Relaxed point defects in CuGaSeS (I212121)

Each is one defect in a periodic cell, named by the atoms that it adds and removes. Nearby atoms may have rearranged, and its site needn't be the most stable one. Unless it was free, the lattice is the bulk crystal's, which may come from another functional.

Ni in place of one Ga atom (Cu12Ga11NiS12Se12, atomic moments summing to 2.7 μB), loosely relaxed in r2SCAN:
48
Lattice="-2.7183 -8.215 -5.4107 2.7183 -8.215 5.4107 -10.8731 0 0" pbc="T T T"
Cu -8.145 -6.837 -4.229
Cu -2.703 -6.833 -4.213
Ga -10.869 -9.588 -4.089
Ga -5.44 -9.575 -4.09
Se -6.84 -10.956 -2.703
Se -1.425 -10.96 -2.702
Se -9.456 -8.213 -2.714
Se -4.019 -8.209 -2.703
Se -6.843 -5.476 -2.7
Se -1.415 -5.462 -2.686
Ga -5.404 -12.351 -1.342
Ga -10.871 -12.32 -1.318
Ga -10.885 -6.87 -1.302
Ga -5.401 -6.801 -1.288
Cu -8.148 -9.581 -1.202
Cu -2.691 -9.562 -1.175
Cu -8.168 -4.108 -1.186
Cu -2.772 -4.115 -1.168
S -6.799 -13.663 -0.004
S -1.361 -13.659 -0.003
S -9.509 -10.98 -0.002
S -4.08 -10.977 -0.001
S -6.788 -8.176 -0.006
S -1.349 -8.183 0.006
S -9.516 -5.512 0.007
S -6.796 -2.707 -0.007
S -1.359 -2.718 0.013
S -9.515 -0.036 0.002
S -4.073 -0.026 -0.004
S -4.039 -5.533 0.055
Cu -0.001 -9.574 1.181
Cu -5.407 -9.545 1.225
Ni -2.709 -6.894 1.238
Cu -5.409 -4.106 1.159
Cu -0.023 -4.149 1.242
Ga -8.146 -12.324 1.322
Ga -2.725 -12.314 1.319
Ga -8.148 -6.849 1.318
Se -6.733 -10.944 2.703
Se -1.311 -10.948 2.711
Se -4.104 -8.163 2.681
Se 1.302 -8.21 2.711
Se -6.731 -5.466 2.696
Se -1.372 -5.537 2.655
Ga -8.164 -9.59 4.093
Ga -2.75 -9.543 4.074
Cu -5.437 -6.872 4.203
Cu -0.029 -6.798 4.195

Co in place of one Ga atom (CoCu12Ga11S12Se12, atomic moments summing to 3.7 μB), loosely relaxed in r2SCAN:
48
Lattice="-2.7183 -8.215 -5.4107 2.7183 -8.215 5.4107 -10.8731 0 0" pbc="T T T"
Cu -8.152 -6.843 -4.232
Cu -2.694 -6.834 -4.212
Ga -10.875 -9.597 -4.093
Ga -5.441 -9.575 -4.088
Se -1.42 -10.961 -2.692
Se -6.849 -10.95 -2.702
Se -9.463 -8.217 -2.722
Se -4.017 -8.205 -2.702
Se -6.855 -5.469 -2.719
Se -1.413 -5.467 -2.684
Ga -10.865 -12.329 -1.321
Ga -5.405 -12.34 -1.34
Ga -10.88 -6.871 -1.298
Ga -5.43 -6.807 -1.31
Cu -8.162 -9.574 -1.201
Cu -2.698 -9.553 -1.165
Cu -8.159 -4.104 -1.19
Cu -2.763 -4.118 -1.161
S -6.796 -13.662 -0.006
S -1.354 -13.661 0.002
S -9.505 -10.988 -0.001
S -4.08 -10.984 -0.002
S -6.794 -8.18 -0.004
S -1.361 -8.163 0.016
S -9.509 -5.509 0
S -4.064 -5.546 0.02
S -6.794 -2.714 0.001
S -1.359 -2.709 0.006
S -9.51 -0.036 0.001
S -4.075 -0.026 -0.008
Cu -5.417 -9.557 1.215
Cu -0.009 -9.582 1.169
Cu -5.397 -4.104 1.16
Cu -0.006 -4.131 1.223
Ga -8.144 -12.325 1.321
Ga -2.718 -12.315 1.317
Co -2.717 -6.861 1.276
Ga -8.151 -6.849 1.316
Se -6.734 -10.944 2.704
Se -1.308 -10.95 2.709
Se -4.105 -8.189 2.691
Se 1.302 -8.217 2.704
Se -6.732 -5.473 2.691
Se -1.339 -5.508 2.687
Ga -8.159 -9.586 4.092
Ga -2.749 -9.562 4.077
Cu -5.43 -6.862 4.211
Cu -0.018 -6.811 4.211

Co in place of one Ga atom (CoCu12Ga11S12Se12, charge +2), relaxed in r2SCAN:
48
Lattice="-2.7183 -8.215 -5.4107 2.7183 -8.215 5.4107 -10.8731 0 0" pbc="T T T"
S -6.784 -8.231 -5.392
Cu -8.157 -6.847 -4.2
Cu -2.691 -6.838 -4.225
Ga -10.87 -9.599 -4.085
Ga -5.42 -9.57 -4.067
Se -6.829 -10.966 -2.699
Se -1.44 -10.965 -2.679
Se -9.465 -8.23 -2.693
Se -3.981 -8.212 -2.691
Se -6.825 -5.494 -2.673
Se -1.422 -5.463 -2.683
Ga -5.43 -12.36 -1.314
Ga -10.864 -12.324 -1.313
Ga -10.882 -6.854 -1.301
Ga -5.386 -6.838 -1.277
Cu -8.139 -9.598 -1.211
Cu -8.157 -4.123 -1.174
Cu -2.772 -4.149 -1.152
Cu -2.675 -9.562 -1.144
S -6.803 -13.686 0.008
S -1.362 -13.671 -0.014
S -9.516 -10.967 0.001
S -4.071 -10.992 0.011
S -6.778 -8.196 0.003
S -9.521 -5.509 0.019
S -6.781 -2.727 0.003
S -1.358 -2.738 0.036
S -9.494 -0.036 -0.008
S -1.381 -8.166 0.068
S -3.973 -5.575 0.119
Cu -0.022 -9.58 1.207
Cu -5.401 -9.549 1.243
Cu -5.374 -4.133 1.172
Ga -8.144 -12.313 1.326
Ga -2.717 -12.337 1.332
Ga -8.142 -6.857 1.317
Co -2.702 -6.916 1.254
Cu -0.031 -4.178 1.278
Se -4.056 -8.138 2.647
Se -1.41 -5.614 2.617
Se -6.71 -10.954 2.717
Se -1.299 -10.969 2.734
Se 1.312 -8.228 2.711
Se -6.719 -5.473 2.688
Ga -8.155 -9.61 4.109
Ga -2.716 -9.554 4.115
Cu -5.431 -6.885 4.181
Cu -0.011 -6.823 4.185

Co in place of one Ga atom (CoCu12Ga11S12Se12, charge -2, atomic moments summing to 1.9 μB), loosely relaxed in r2SCAN:
48
Lattice="-2.7183 -8.215 -5.4107 2.7183 -8.215 5.4107 -10.8731 0 0" pbc="T T T"
Cu -8.137 -6.852 -4.256
Cu -2.707 -6.841 -4.195
Ga -10.877 -9.591 -4.084
Ga -5.44 -9.592 -4.085
Se -6.827 -10.968 -2.686
Se -1.419 -10.949 -2.687
Se -9.449 -8.22 -2.721
Se -4.034 -8.217 -2.687
Se -6.864 -5.473 -2.737
Se -1.387 -5.479 -2.68
Ga -5.339 -12.378 -1.361
Ga -10.876 -12.328 -1.314
Ga -10.904 -6.933 -1.263
Ga -5.425 -6.782 -1.298
Cu -8.146 -9.583 -1.197
Cu -8.175 -4.112 -1.192
Cu -2.748 -4.092 -1.189
Cu -2.682 -9.537 -1.135
S -6.79 -13.667 -0.02
S -1.352 -13.658 0.02
S -9.487 -11.011 -0.005
S -4.078 -10.969 0.007
S -6.794 -8.175 -0.002
S -9.517 -5.524 0.003
S -4.137 -5.447 -0.023
S -6.828 -2.712 0.012
S -1.345 -2.722 0.013
S -4.066 -0.06 -0.009
S -9.519 -0.035 0.01
S -1.352 -8.165 0.074
Cu 0.037 -9.577 1.148
Cu -5.394 -9.53 1.235
Co -2.778 -6.77 1.153
Cu -5.451 -4.076 1.19
Ga -8.132 -12.356 1.317
Ga -2.717 -12.292 1.319
Ga -8.155 -6.848 1.32
Cu -0.023 -4.147 1.251
Se -6.74 -10.948 2.695
Se -1.306 -10.93 2.694
Se -4.059 -8.154 2.658
Se 1.308 -8.217 2.723
Se -1.345 -5.563 2.666
Se -6.743 -5.485 2.72
Ga -2.795 -9.548 4.05
Ga -8.155 -9.592 4.099
Cu -5.402 -6.902 4.196
Cu -0.027 -6.805 4.225

Co in place of one Ga atom (CoCu12Ga11S12Se12, charge -4), loosely relaxed in r2SCAN:
48
Lattice="-2.7183 -8.215 -5.4107 2.7183 -8.215 5.4107 -10.8731 0 0" pbc="T T T"
Cu -8.168 -6.953 -4.223
Cu -2.692 -6.848 -4.222
Ga -5.442 -9.594 -4.097
Ga -10.753 -9.525 -4.055
Se -6.862 -5.48 -2.783
Se -12.226 -10.952 -2.736
Se -6.843 -10.969 -2.713
Se -4.041 -8.207 -2.714
Se -9.563 -8.103 -2.67
Se -1.415 -5.44 -2.723
Ga -5.366 -12.401 -1.365
Ga -10.848 -12.319 -1.331
Cu -8.187 -9.483 -1.31
Cu -2.786 -9.641 -1.245
Ga -5.377 -6.703 -1.243
Cu -8.128 -4.09 -1.239
Cu -2.808 -4.093 -1.169
Ga -0.767 -6.36 -0.494
S -9.414 -11.016 -0.059
S -6.783 -13.714 -0.023
S -1.342 -13.65 -0.006
S -4.119 -10.981 0.003
S -6.792 -8.184 -0.022
S -9.453 -5.493 -0.005
S -6.788 -2.695 -0.037
S -1.338 -2.719 -0.014
S -1.403 -8.489 0.06
S -3.963 -5.568 0.116
Co -2.409 -6.764 1.057
Cu -5.399 -4.12 1.092
Cu 0.124 -9.679 1.161
Cu -5.346 -9.469 1.23
Cu 0.015 -4.116 1.242
Ga -8.116 -12.388 1.295
Ga -2.728 -12.292 1.296
Ga -8.144 -6.848 1.286
Se -3.939 -8.036 2.524
Se -1.315 -10.952 2.7
Se -6.719 -10.937 2.66
Se 1.323 -8.234 2.696
Se -6.723 -5.487 2.688
Se -1.308 -5.547 2.671
Ga -2.799 -9.502 3.978
Ga -8.118 -9.589 4.099
Cu -5.351 -6.923 4.115
Cu -0.007 -6.817 4.205
S -1.334 -8.279 5.366
S -6.759 -8.241 5.389

Co in place of one Ga atom (CoCu12Ga11S12Se12, charge -3, atomic moments summing to 1.1 μB), loosely relaxed in r2SCAN:
48
Lattice="-2.7183 -8.215 -5.4107 2.7183 -8.215 5.4107 -10.8731 0 0" pbc="T T T"
Cu -8.161 -6.949 -4.216
Cu -2.694 -6.846 -4.236
Ga -5.443 -9.577 -4.103
Ga -10.761 -9.516 -4.042
Se -6.839 -10.943 -2.713
Se -1.367 -10.931 -2.72
Se -4.03 -8.202 -2.707
Se -9.566 -8.089 -2.664
Se -6.843 -5.494 -2.735
Se -1.42 -5.432 -2.748
Ga -5.383 -12.392 -1.386
Ga -10.86 -12.312 -1.333
Cu -8.195 -9.471 -1.308
Ga -5.387 -6.752 -1.263
Cu -2.772 -9.603 -1.197
Cu -8.147 -4.089 -1.226
Cu -2.76 -4.084 -1.171
Ga -0.729 -6.408 -0.575
S -9.401 -11.031 -0.067
S -6.754 -13.707 -0.023
S -1.352 -13.652 -0.013
S -4.109 -11.014 -0.005
S -6.785 -8.173 -0.025
S -9.476 -5.49 0.004
S -6.801 -2.675 -0.038
S -1.329 -2.7 0
S -9.478 -0.035 -0.016
S -1.274 -8.536 0.065
S -4.046 -5.511 0.05
Co -2.471 -6.865 0.963
Cu -5.427 -4.081 1.124
Cu 0.186 -9.741 1.244
Cu -5.357 -9.497 1.217
Cu 0.025 -4.103 1.244
Ga -8.101 -12.385 1.289
Ga -2.722 -12.312 1.309
Ga -8.143 -6.836 1.292
Se -3.988 -8.079 2.56
Se -1.347 -5.527 2.632
Se -1.324 -10.97 2.717
Se -6.722 -10.938 2.663
Se 1.34 -8.219 2.712
Se -6.727 -5.473 2.696
Ga -2.79 -9.508 3.991
Ga -8.113 -9.584 4.098
Cu -5.363 -6.903 4.141
Cu -0.028 -6.777 4.175
S -1.33 -8.262 5.362

Co in place of one Ga atom (CoCu12Ga11S12Se12, charge -1, atomic moments summing to 2.8 μB), loosely relaxed in r2SCAN:
48
Lattice="-2.7183 -8.215 -5.4107 2.7183 -8.215 5.4107 -10.8731 0 0" pbc="T T T"
Cu -8.142 -6.838 -4.241
Cu -2.704 -6.835 -4.205
Ga -10.869 -9.589 -4.09
Ga -5.442 -9.581 -4.091
Se -6.841 -10.954 -2.698
Se -1.414 -10.955 -2.705
Se -9.453 -8.213 -2.719
Se -4.029 -8.213 -2.703
Se -6.852 -5.471 -2.715
Se -1.408 -5.464 -2.687
Ga -10.874 -12.325 -1.319
Ga -5.392 -12.347 -1.343
Ga -10.89 -6.884 -1.301
Ga -5.419 -6.803 -1.302
Cu -8.157 -9.58 -1.195
Cu -2.697 -9.56 -1.174
Cu -8.169 -4.105 -1.189
Cu -2.763 -4.105 -1.166
S -6.797 -13.657 -0.008
S -1.355 -13.657 0.009
S -9.507 -10.994 -0.001
S -4.079 -10.976 -0.001
S -6.796 -8.177 -0.005
S -1.35 -8.178 0.008
S -9.512 -5.52 -0.001
S -4.072 -5.53 0.016
S -6.8 -2.71 0.001
S -1.355 -2.71 0.007
S -9.517 -0.038 0.006
S -4.071 -0.037 -0.008
Cu -5.416 -9.553 1.213
Cu 0.006 -9.578 1.168
Cu -5.412 -4.101 1.163
Cu -0.007 -4.129 1.22
Ga -8.145 -12.332 1.321
Ga -2.722 -12.307 1.317
Co -2.716 -6.859 1.265
Ga -8.15 -6.848 1.321
Se -6.742 -10.946 2.702
Se -1.309 -10.948 2.705
Se -4.112 -8.2 2.698
Se 1.304 -8.214 2.711
Se -6.737 -5.469 2.703
Se -1.327 -5.5 2.686
Ga -8.161 -9.586 4.094
Ga -2.753 -9.56 4.071
Cu -5.432 -6.869 4.212
Cu -0.018 -6.807 4.215

Co in place of one Ga atom (CoCu12Ga11S12Se12, charge +1, atomic moments summing to 1 μB), loosely relaxed in r2SCAN:
48
Lattice="-2.7183 -8.215 -5.4107 2.7183 -8.215 5.4107 -10.8731 0 0" pbc="T T T"
Cu -8.158 -6.839 -4.231
Cu -2.698 -6.833 -4.196
Ga -10.865 -9.573 -4.097
Ga -5.44 -9.565 -4.105
Se -6.843 -10.953 -2.713
Se -1.424 -10.954 -2.709
Se -9.459 -8.197 -2.71
Se -4.027 -8.208 -2.707
Se -6.857 -5.474 -2.711
Se -1.408 -5.458 -2.683
Ga -10.873 -12.315 -1.311
Ga -5.41 -12.345 -1.341
Ga -10.893 -6.861 -1.297
Ga -5.417 -6.804 -1.31
Cu -8.151 -9.589 -1.214
Cu -2.689 -9.564 -1.187
Cu -8.166 -4.099 -1.179
Cu -2.779 -4.109 -1.189
S -6.805 -13.668 -0.023
S -1.353 -13.662 0.004
S -9.511 -10.966 0
S -4.082 -10.961 -0.001
S -6.784 -8.186 -0.015
S -1.361 -8.188 0.008
S -9.523 -5.497 0
S -4.066 -5.518 0.014
S -6.79 -2.703 -0.003
S -1.367 -2.726 0.009
S -9.516 -0.018 0.003
Cu -0.004 -9.557 1.177
Cu -5.412 -9.545 1.236
Co -2.726 -6.864 1.234
Cu -5.404 -4.109 1.161
Cu -0.017 -4.145 1.237
Ga -8.149 -12.322 1.31
Ga -2.726 -12.31 1.312
Ga -8.147 -6.848 1.298
Se -6.737 -10.945 2.707
Se -1.319 -10.926 2.698
Se -4.096 -8.153 2.675
Se 1.31 -8.201 2.709
Se -6.74 -5.469 2.687
Se -1.369 -5.537 2.658
Ga -8.166 -9.58 4.105
Ga -2.748 -9.534 4.076
Cu -5.446 -6.869 4.185
Cu -0.026 -6.786 4.186
S -1.356 -8.218 5.392
